Relaxed structures: Pm-3m YZn(110) on I-42d CuBSe2(101)

3 cells of YZn(110) on 2 of CuBSe2(101), with [1-10] along [010]; the film is strained by +5.0% and +3.1% in the plane and −2.7% along its normal. The learned potential PET-MAD placed the film on the substrate, for up to three pairs of terminations. DFT then relaxed up to 6 Å on each side of the interface, with the rest of the substrate held and the rest of the film rigid, and the same atoms of each slab alone.

The interface (16 B, 16 Cu, 32 Se, 15 Y and 15 Zn atoms), relaxed in r2SCAN+rVV10:
94
Lattice="5.2733 0 0 0 10.9908 0 0 0 43.2" pbc="T T F"
Se 3.919 0.525 7.23
Se 1.282 6.02 7.23
Se 3.727 3.812 7.928
Se 1.09 9.307 7.928
B 2.926 1.992 8.114
B 0.29 7.487 8.114
B 2.629 5.412 8.648
B 5.266 10.907 8.648
Se 1.237 1.632 9.043
Se 3.874 7.128 9.043
Cu 5.215 3.471 9.776
Cu 2.579 8.966 9.776
Se 1.568 5.069 10.402
Se 4.205 10.565 10.402
Cu 2.64 1.29 10.935
Cu 0.004 6.785 10.935
Se 3.953 3.096 11.751
Se 1.316 8.592 11.751
B 2.634 4.658 12.127
B 5.271 10.153 12.127
Se 1.075 0.86 12.694
Se 3.712 6.356 12.694
B 0 2.55 13.273
B 2.637 8.046 13.273
Se 1.318 4.124 13.638
Se 3.955 9.619 13.638
Cu 2.637 0.435 14.43
Cu 0 5.931 14.43
Se 4.198 2.125 15.008
Se 1.562 7.621 15.008
Cu 2.637 3.815 15.586
Cu 0 9.311 15.586
Se 1.318 0.127 16.378
Se 3.955 5.622 16.378
B 0 1.7 16.743
B 2.637 7.196 16.743
Se 1.075 3.39 17.321
Se 3.712 8.886 17.321
B 0 5.08 17.899
B 2.637 10.576 17.899
Se 3.955 1.159 18.264
Se 1.318 6.654 18.264
Cu 2.637 2.965 19.056
Cu 0 8.461 19.056
Se 4.212 4.662 19.636
Se 1.564 10.165 19.627
Cu 5.213 0.795 20.242
Cu 2.528 6.256 20.266
Se 3.873 8.088 20.896
Se 1.303 2.605 20.957
B 2.649 9.702 21.343
B 0.009 4.2 21.37
Se 3.763 0.34 22.048
Se 1.039 5.881 22.095
B 2.654 2.071 22.428
B 5.116 7.577 22.434
Se 1.159 9.184 22.749
Se 3.869 3.74 22.799
Se 3.966 7.307 24.17
Cu 0.115 10.838 24.229
Se 1.832 1.74 24.289
Cu 0.318 3.632 24.424
Cu 1.768 5.69 24.539
Cu 1.9 8.8 24.976
Y 4.254 1.72 26.077
Y 4.374 5.417 26.265
Zn 1.652 3.803 26.383
Y 4.431 9.093 26.352
Zn 1.554 10.834 26.353
Zn 1.696 7.089 26.635
Zn 4.528 3.548 28.732
Zn 4.508 7.2 28.715
Zn 4.544 10.955 28.74
Y 1.81 1.746 28.773
Y 1.859 9.072 28.772
Y 1.841 5.366 28.915
Y 4.447 1.735 31.206
Zn 1.81 3.567 31.206
Y 4.447 5.399 31.206
Zn 1.81 7.231 31.206
Y 4.447 9.062 31.206
Zn 1.81 10.894 31.206
Y 1.811 1.738 33.632
Y 1.811 5.401 33.632
Y 1.811 9.065 33.632
Zn 4.447 3.566 33.657
Zn 4.447 7.23 33.657
Zn 4.447 10.893 33.657
Y 4.45 1.731 36.009
Zn 1.81 3.566 36.032
Y 4.45 5.395 36.009
Zn 1.81 7.23 36.032
Y 4.45 9.059 36.009
Zn 1.81 10.893 36.032

The slab of I-42d CuBSe2(101) alone (16 B, 16 Cu and 32 Se atoms), relaxed in r2SCAN+rVV10:
64
Lattice="5.2733 0 0 0 10.9908 0 0 0 30.24" pbc="T T F"
Se 3.919 0.525 6.505
Se 1.282 6.02 6.505
Se 3.727 3.812 7.203
Se 1.09 9.307 7.203
B 2.926 1.992 7.389
B 0.29 7.487 7.389
B 2.629 5.412 7.923
B 5.266 10.907 7.923
Se 1.237 1.632 8.318
Se 3.874 7.128 8.318
Cu 5.215 3.471 9.051
Cu 2.579 8.966 9.051
Se 1.568 5.069 9.677
Se 4.205 10.565 9.677
Cu 2.64 1.29 10.21
Cu 0.004 6.785 10.21
Se 3.953 3.096 11.026
Se 1.316 8.592 11.026
B 2.634 4.658 11.402
B 5.271 10.153 11.402
Se 1.075 0.86 11.969
Se 3.712 6.356 11.969
B 0 2.55 12.548
B 2.637 8.046 12.548
Se 1.318 4.124 12.913
Se 3.955 9.619 12.913
Cu 2.637 0.435 13.704
Cu 0 5.931 13.704
Se 4.198 2.125 14.283
Se 1.562 7.621 14.283
Cu 2.637 3.815 14.861
Cu 0 9.311 14.861
Se 1.318 0.127 15.653
Se 3.955 5.622 15.653
B 0 1.7 16.018
B 2.637 7.196 16.018
Se 1.075 3.39 16.596
Se 3.712 8.886 16.596
B 0 5.08 17.174
B 2.637 10.576 17.174
Se 3.955 1.159 17.539
Se 1.318 6.654 17.539
Cu 2.637 2.965 18.331
Cu 0 8.461 18.331
Se 4.198 4.658 18.905
Se 1.562 10.153 18.905
Cu 5.256 0.83 19.495
Cu 2.619 6.325 19.495
Se 1.3 2.643 20.261
Se 3.937 8.139 20.261
B 0.006 4.22 20.633
B 2.642 9.715 20.633
Se 3.702 0.422 21.226
Se 1.066 5.917 21.226
B 2.565 2.093 21.824
B 5.201 7.589 21.824
Se 3.876 3.723 22.125
Se 1.24 9.218 22.125
Cu 0.244 0.316 22.693
Cu 2.881 5.812 22.693
Cu 0.082 2.741 23.475
Cu 2.718 8.236 23.475
Se 1.957 1.605 23.73
Se 4.594 7.1 23.73

The strained slab of Pm-3m YZn(110) alone (15 Y and 15 Zn atoms), relaxed in r2SCAN+rVV10:
30
Lattice="5.2733 0 0 0 10.9908 0 0 0 23.04" pbc="T T F"
Y 4.477 1.746 6.733
Zn 1.838 3.578 6.732
Y 4.478 5.411 6.734
Zn 1.839 7.241 6.731
Y 4.477 9.074 6.733
Zn 1.839 10.906 6.731
Y 1.842 1.745 9.106
Zn 4.481 3.578 9.069
Y 1.841 5.409 9.106
Zn 4.48 7.243 9.07
Y 1.841 9.073 9.105
Zn 4.481 10.905 9.069
Y 4.474 1.747 11.523
Zn 1.838 3.578 11.523
Y 4.474 5.41 11.523
Zn 1.838 7.242 11.523
Y 4.474 9.074 11.523
Zn 1.838 10.906 11.523
Y 1.839 1.749 13.949
Y 1.839 5.413 13.949
Y 1.839 9.076 13.949
Zn 4.475 3.577 13.974
Zn 4.475 7.241 13.974
Zn 4.475 10.905 13.974
Y 4.478 1.743 16.326
Zn 1.838 3.578 16.349
Y 4.478 5.406 16.326
Zn 1.838 7.241 16.349
Y 4.478 9.07 16.326
Zn 1.838 10.905 16.349

The interface (16 B, 16 Cu, 32 Se, 15 Y and 15 Zn atoms), relaxed in r2SCAN+rVV10:
94
Lattice="5.2733 0 0 0 10.9908 0 0 0 43.2" pbc="T T F"
Se 1.959 2.655 7.23
Se 4.596 8.151 7.23
Cu 0.083 1.523 7.5
Cu 2.72 7.018 7.5
Cu 0.25 3.924 8.282
Cu 2.887 9.419 8.282
Se 3.881 0.511 8.832
Se 1.244 6.006 8.832
B 2.577 2.156 9.13
B 5.213 7.652 9.13
Se 3.709 3.82 9.759
Se 1.072 9.315 9.759
B 0.003 0.025 10.328
B 2.639 5.52 10.328
Se 1.303 1.599 10.695
Se 3.94 7.095 10.695
Cu 5.271 3.41 11.485
Cu 2.634 8.906 11.485
Se 1.562 5.089 12.06
Se 4.199 10.585 12.06
Cu 2.637 1.285 12.634
Cu 0 6.781 12.634
Se 3.955 3.092 13.426
Se 1.318 8.588 13.426
B 2.637 4.666 13.791
B 0 10.161 13.791
Se 1.075 0.86 14.369
Se 3.712 6.356 14.369
B 0 2.55 14.948
B 2.637 8.046 14.948
Se 1.318 4.124 15.313
Se 3.955 9.619 15.313
Cu 2.637 0.435 16.105
Cu 0 5.931 16.105
Se 4.198 2.125 16.683
Se 1.562 7.621 16.683
Cu 2.637 3.815 17.261
Cu 0 9.311 17.261
Se 1.318 0.127 18.053
Se 3.955 5.622 18.053
B 0 1.7 18.418
B 2.637 7.196 18.418
Se 1.075 3.39 18.996
Se 3.712 8.886 18.996
B 0.004 5.09 19.565
B 2.626 10.579 19.568
Se 1.32 6.655 19.944
Se 3.968 1.136 19.958
Cu 2.713 2.986 20.668
Cu 0 8.462 20.733
Se 4.217 4.699 21.302
Se 1.543 10.17 21.287
Cu 2.589 6.336 21.916
Cu 5.184 0.814 21.996
Se 1.334 2.64 22.544
Se 3.938 8.117 22.664
B 0.106 4.223 22.953
B 2.607 9.708 22.988
Se 3.597 0.373 23.747
Se 1.123 5.869 23.717
B 2.409 2.26 24.213
B 5.153 7.534 24.321
Se 4.059 3.567 24.427
Se 1.224 9.171 24.468
Zn 0.958 2.601 26.056
Y 3.43 8.868 26.232
Y 2.83 5.264 26.278
Y 3.453 1.476 26.456
Zn 0.158 6.769 26.452
Zn 0.814 10.741 26.538
Zn 3.148 3.296 28.741
Y 0.469 4.945 28.733
Zn 3.3 6.962 28.719
Y 0.59 1.361 28.833
Y 0.619 8.669 28.816
Zn 3.136 10.533 28.767
Y 3.217 1.409 31.206
Zn 0.581 3.24 31.206
Y 3.217 5.072 31.206
Zn 0.581 6.904 31.206
Y 3.217 8.736 31.206
Zn 0.581 10.568 31.206
Y 0.582 1.411 33.632
Y 0.582 5.075 33.632
Y 0.582 8.738 33.632
Zn 3.218 3.239 33.657
Zn 3.218 6.903 33.657
Zn 3.218 10.566 33.657
Y 3.221 1.405 36.009
Zn 0.581 3.24 36.032
Y 3.221 5.068 36.009
Zn 0.581 6.903 36.032
Y 3.221 8.732 36.009
Zn 0.581 10.567 36.032

The slab of I-42d CuBSe2(101) alone (16 B, 16 Cu and 32 Se atoms), relaxed in r2SCAN+rVV10:
64
Lattice="5.2733 0 0 0 10.9908 0 0 0 30.24" pbc="T T F"
Se 1.959 2.655 6.508
Se 4.596 8.151 6.508
Cu 0.083 1.523 6.778
Cu 2.72 7.018 6.778
Cu 0.25 3.924 7.561
Cu 2.887 9.419 7.561
Se 3.881 0.511 8.11
Se 1.244 6.006 8.11
B 2.577 2.156 8.409
B 5.213 7.652 8.409
Se 3.709 3.82 9.038
Se 1.072 9.315 9.038
B 0.003 0.025 9.607
B 2.639 5.52 9.607
Se 1.303 1.599 9.974
Se 3.94 7.095 9.974
Cu 5.271 3.41 10.763
Cu 2.634 8.906 10.763
Se 1.562 5.089 11.339
Se 4.199 10.585 11.339
Cu 2.637 1.285 11.913
Cu 0 6.781 11.913
Se 3.955 3.092 12.705
Se 1.318 8.588 12.705
B 2.637 4.666 13.07
B 0 10.161 13.07
Se 1.075 0.86 13.648
Se 3.712 6.356 13.648
B 0 2.55 14.227
B 2.637 8.046 14.227
Se 1.318 4.124 14.592
Se 3.955 9.619 14.592
Cu 2.637 0.435 15.383
Cu 0 5.931 15.383
Se 4.198 2.125 15.962
Se 1.562 7.621 15.962
Cu 2.637 3.815 16.54
Cu 0 9.311 16.54
Se 1.318 0.127 17.332
Se 3.955 5.622 17.332
B 0 1.7 17.697
B 2.637 7.196 17.697
Se 1.075 3.39 18.275
Se 3.712 8.886 18.275
B 5.264 5.087 18.845
B 2.627 10.582 18.845
Se 3.946 1.154 19.22
Se 1.309 6.649 19.22
Cu 2.627 2.956 20.059
Cu 5.264 8.452 20.059
Se 4.197 4.679 20.565
Se 1.56 10.175 20.565
Cu 5.195 0.787 21.204
Cu 2.558 6.283 21.204
Se 1.214 2.622 21.916
Se 3.851 8.118 21.916
B 5.254 4.335 22.312
B 2.617 9.83 22.312
B 2.919 2.258 22.802
B 0.283 7.754 22.802
Se 3.707 0.432 23.043
Se 1.071 5.928 23.043
Se 3.919 3.705 23.721
Se 1.282 9.201 23.721
